Relaxed structures: F-43m ZnS(110) on P42/mnm SnO2(100)

3 cells of ZnS(110) on 4 of SnO2(100), with [1-1-2] along [001]; the film is strained by +2.2% and −2.5% in the plane and +0.5% along its normal. The learned potential PET-MAD placed the film on the substrate, for up to three pairs of terminations. DFT then relaxed up to 6 Å on each side of the interface, with the rest of the substrate held and the rest of the film rigid, and the same atoms of each slab alone.

The strained slab of F-43m ZnS(110) alone (30 S and 30 Zn atoms), relaxed in r2SCAN+rVV10:
60
Lattice="6.4097 0 0 0 9.5039 0 0 0 30.72" pbc="T T F"
S 4.411 1.173 6.657
S 0.138 4.341 6.655
S 2.273 7.508 6.657
Zn 2.481 0.17 7.218
Zn 4.617 3.338 7.216
Zn 0.343 6.506 7.216
Zn 5.386 0.423 8.609
Zn 1.113 3.59 8.608
Zn 3.249 6.759 8.608
S 1.14 1.241 8.711
S 3.276 4.409 8.71
S 5.412 7.578 8.71
Zn 2.19 0.404 10.62
S 4.356 1.228 10.577
Zn 4.326 3.572 10.62
S 0.083 4.396 10.576
Zn 0.053 6.739 10.62
S 2.219 7.564 10.577
Zn 5.385 0.416 12.501
S 1.136 1.24 12.5
Zn 1.112 3.584 12.501
S 3.273 4.409 12.5
Zn 3.248 6.752 12.501
S 5.409 7.576 12.5
Zn 2.18 0.416 14.409
S 4.341 1.24 14.408
Zn 4.317 3.584 14.409
S 0.068 4.409 14.408
Zn 0.044 6.752 14.409
S 2.204 7.576 14.408
Zn 5.385 0.416 16.316
S 1.136 1.24 16.315
Zn 1.112 3.584 16.316
S 3.273 4.409 16.315
Zn 3.248 6.752 16.316
S 5.409 7.576 16.315
Zn 2.18 0.416 18.224
S 4.341 1.24 18.223
Zn 4.317 3.584 18.224
S 0.068 4.409 18.223
Zn 0.044 6.752 18.224
S 2.204 7.576 18.223
Zn 5.392 0.407 20.102
S 1.15 1.232 20.149
Zn 1.119 3.575 20.102
S 3.286 4.4 20.149
Zn 3.256 6.743 20.102
S 5.423 7.568 20.149
S 4.343 1.244 22.014
S 0.07 4.412 22.014
S 2.207 7.58 22.014
Zn 2.18 0.425 22.114
Zn 4.317 3.593 22.114
Zn 0.043 6.761 22.114
Zn 5.681 0.172 23.504
Zn 1.408 3.34 23.504
Zn 3.545 6.508 23.504
S 1.203 1.174 24.065
S 3.34 4.342 24.065
S 5.476 7.51 24.065
